Relaxed structures: I41/amd ThCl4(001) on C2/m Ga2O3(100)

1 cell of ThCl4(001) on 4 of Ga2O3(100), with [100] along [021]; the film is strained by +1.1% and −3.4% in the plane and +1.3% along its normal. The learned potential PET-MAD placed the film on the substrate, for up to three pairs of terminations. DFT then relaxed up to 6 Å on each side of the interface, with the rest of the substrate held and the rest of the film rigid, and the same atoms of each slab alone.

The interface (40 Cl, 64 Ga, 96 O and 10 Th atoms), relaxed in r2SCAN+rVV10:
210
Lattice="6.0793 5.807 0 -6.0793 5.807 0 0 0 56" pbc="T T F"
O -4.56 4.522 7.001
O -1.52 4.522 7.001
O 1.52 4.522 7.001
O 4.559 4.522 7.001
O -4.562 7.026 6.982
O -1.522 7.026 6.982
O 1.518 7.026 6.982
O 4.557 7.026 6.982
Ga -3.042 5.777 7.259
Ga -0.002 5.777 7.259
Ga 3.038 5.777 7.259
Ga -0.002 11.584 7.259
Ga -1.52 2.866 7.86
Ga 1.519 2.866 7.86
Ga -1.52 8.673 7.86
Ga 1.519 8.673 7.86
O 0 2.854 8.922
O -3.04 8.661 8.922
O 0 8.661 8.922
O 3.039 8.661 8.922
O -3.04 5.8 9.15
O 0 5.8 9.15
O 3.04 5.8 9.15
O 0 11.607 9.15
Ga -4.559 5.769 10.164
Ga -1.52 5.769 10.164
Ga 1.52 5.769 10.164
Ga 4.559 5.769 10.164
Ga -3.042 2.958 10.87
Ga -0.002 2.958 10.87
Ga 3.038 2.958 10.87
Ga -0.002 8.765 10.87
O -1.522 4.153 11.005
O 1.518 4.153 11.005
O -1.522 9.96 11.005
O 1.518 9.96 11.005
O -1.521 1.573 11.075
O 1.519 1.573 11.075
O -1.521 7.38 11.075
O 1.519 7.38 11.075
O 0 2.749 12.894
O -3.04 8.556 12.894
O 0 8.556 12.894
O 3.04 8.556 12.894
O 0 0.141 12.982
O -3.04 5.948 12.982
O 0 5.948 12.982
O 3.04 5.948 12.982
Ga -4.559 7.16 13.062
Ga -1.52 7.16 13.062
Ga 1.52 7.16 13.062
Ga 4.559 7.16 13.062
Ga -3.04 4.341 13.87
Ga 0 4.341 13.87
Ga 3.04 4.341 13.87
Ga 0 10.148 13.87
O -1.52 4.299 14.909
O 1.52 4.299 14.909
O -1.52 10.106 14.909
O 1.52 10.106 14.909
O -1.52 1.485 14.992
O 1.52 1.485 14.992
O -1.52 7.292 14.992
O 1.52 7.292 14.992
Ga 0 1.442 16.031
Ga -3.04 7.249 16.031
Ga 0 7.249 16.031
Ga 3.04 7.249 16.031
Ga -4.559 4.431 16.839
Ga -1.52 4.431 16.839
Ga 1.52 4.431 16.839
Ga 4.559 4.431 16.839
O -3.04 5.643 16.919
O 0 5.643 16.919
O 3.04 5.643 16.919
O 0 11.45 16.919
O -3.04 3.035 17.007
O 0 3.035 17.007
O 3.04 3.035 17.007
O 0 8.842 17.007
O -1.52 4.206 18.835
O 1.52 4.206 18.835
O -1.52 10.013 18.835
O 1.52 10.013 18.835
O -1.52 1.599 18.923
O 1.52 1.599 18.923
O -1.52 7.405 18.923
O 1.52 7.405 18.923
Ga 0 2.811 19.003
Ga -3.04 8.618 19.003
Ga 0 8.618 19.003
Ga 3.04 8.618 19.003
Ga -4.559 5.799 19.811
Ga -1.52 5.799 19.811
Ga 1.52 5.799 19.811
Ga 4.559 5.799 19.811
O -3.04 5.756 20.85
O 0 5.756 20.85
O 3.04 5.756 20.85
O 0 11.563 20.85
O -3.04 2.943 20.934
O 0 2.943 20.934
O 3.04 2.943 20.934
O 0 8.749 20.934
Ga -1.52 2.9 21.972
Ga 1.52 2.9 21.972
Ga -1.52 8.707 21.972
Ga 1.52 8.707 21.972
Ga 0 0.081 22.78
Ga -3.04 5.888 22.78
Ga 0 5.888 22.78
Ga 3.04 5.888 22.78
O -4.559 4.492 22.948
O -1.52 4.492 22.948
O 1.52 4.492 22.948
O 4.559 4.492 22.948
O -4.559 7.1 22.86
O -1.52 7.1 22.86
O 1.52 7.1 22.86
O 4.559 7.1 22.86
O -3.046 5.664 24.771
O 0.004 5.654 24.754
O 3.05 5.674 24.779
O 0.004 8.901 24.823
O -0.006 11.485 24.766
O -3.037 3.079 24.873
O -0.004 3.069 24.861
O 3.042 3.091 24.869
Ga -1.519 4.276 24.955
Ga 1.517 4.278 24.952
Ga -1.511 10.1 24.958
Ga 1.519 10.095 24.958
Ga 0.012 7.277 25.641
Ga -0.023 1.462 25.725
Ga -3.053 7.274 25.697
Ga 3.063 7.272 25.732
O -4.575 7.192 26.723
O -1.5 7.228 26.656
O 1.507 7.246 26.688
O 4.566 7.217 26.791
O -4.592 4.421 26.906
O -1.518 4.379 26.897
O 1.517 4.399 26.889
O 4.608 4.444 26.907
Ga -3.052 4.407 27.928
Ga 0.003 4.36 27.945
Ga 3.058 4.431 27.912
Ga 0.008 10.155 27.999
Ga -1.497 7.254 28.541
Ga 1.594 1.525 28.608
Ga 1.494 7.266 28.58
O -2.989 8.545 28.639
Ga -1.607 1.567 28.725
O 0.012 2.663 28.751
O -3.012 6.033 28.806
O 0 5.991 28.837
O 3.018 6.045 28.83
O -0.011 8.498 28.826
O 2.965 8.573 28.763
O -6.026 5.846 29.189
Cl 4.002 3.979 31.112
Cl -4.176 7.543 31.14
Cl -1.685 1.82 31.305
Th 0.018 11.414 31.627
Cl 1.735 9.515 31.681
Cl 1.06 4.667 32.84
Cl -1.153 6.873 32.831
Th 3.001 2.875 33.535
Cl 4.883 4.719 34.11
Cl -4.948 6.799 34.076
Cl -1.941 3.913 34.691
Cl 1.903 7.572 34.702
Th -0.039 5.762 35.268
Cl 1.862 3.947 35.931
Cl -1.936 7.577 35.927
Cl 4.908 6.815 36.617
Cl 1.114 10.505 36.614
Th 3.01 8.659 37.188
Cl -1.147 4.674 37.751
Cl 1.081 6.847 37.756
Cl -4.191 7.582 38.514
Cl -1.949 9.74 38.514
Th -0.029 11.562 39.081
Cl 4.152 7.599 39.65
Cl 1.872 9.72 39.653
Cl 1.114 4.698 40.406
Cl -1.172 6.815 40.41
Th -3.07 8.659 40.98
Cl 1.081 1.04 41.549
Cl -1.147 10.481 41.544
Cl -1.949 3.933 42.307
Cl 1.889 7.582 42.307
Th -0.029 5.755 42.874
Cl 1.872 3.913 43.446
Cl -1.927 7.599 43.443
Cl 4.926 6.851 44.187
Cl 1.107 10.473 44.183
Th 3.011 8.659 44.794
Cl -1.131 4.672 45.375
Cl 1.058 6.853 45.371
Cl 1.796 1.788 45.828
Cl -1.838 9.719 45.828
Th -0.025 11.563 46.646
Cl -4.086 4.034 47.248
Cl 4.036 7.472 47.247
Th -3.063 8.658 48.067
Cl 1.452 4.797 48.633
Cl -1.499 6.724 48.685
Cl 0.984 1.218 49.007
Cl -1.045 10.304 49.008

The strained slab of I41/amd ThCl4(001) alone (40 Cl and 10 Th atoms), relaxed in r2SCAN+rVV10:
50
Lattice="6.0793 5.807 0 -6.0793 5.807 0 0 0 32" pbc="T T F"
Cl 4.032 4.132 7.025
Cl -4.073 7.401 7.024
Cl -1.585 1.911 7.41
Cl 1.546 9.62 7.367
Th -0.016 11.569 7.946
Cl 1.001 4.583 8.779
Cl -1.044 6.939 8.776
Th -3.058 8.667 9.359
Cl 4.866 4.68 10.196
Cl -4.892 6.837 10.196
Cl -1.972 3.956 10.66
Cl 1.928 7.569 10.661
Th -0.022 5.762 11.229
Cl 1.901 3.963 11.836
Cl -1.937 7.568 11.837
Cl 4.918 6.818 12.586
Cl 1.124 10.508 12.583
Th 3.02 8.663 13.157
Cl -1.137 4.677 13.72
Cl 1.091 6.85 13.725
Cl -4.18 7.586 14.483
Cl -1.939 9.744 14.484
Th -0.019 11.566 15.05
Cl 4.162 7.602 15.619
Cl 1.882 9.723 15.622
Cl 1.125 4.701 16.375
Cl -1.162 6.818 16.379
Th -3.059 8.663 16.95
Cl 1.091 1.043 17.518
Cl -1.137 10.484 17.513
Cl -1.939 3.937 18.276
Cl 1.899 7.586 18.276
Th -0.019 5.759 18.843
Cl 1.882 3.917 19.415
Cl -1.917 7.602 19.412
Cl 4.936 6.854 20.156
Cl 1.117 10.477 20.152
Th 3.021 8.663 20.763
Cl -1.121 4.675 21.344
Cl 1.068 6.857 21.34
Cl 1.806 1.792 21.797
Cl -1.828 9.722 21.798
Th -0.015 11.566 22.615
Cl -4.076 4.038 23.217
Cl 4.046 7.476 23.216
Th -3.053 8.661 24.036
Cl 1.462 4.801 24.603
Cl -1.489 6.728 24.654
Cl 0.994 1.222 24.976
Cl -1.035 10.307 24.977
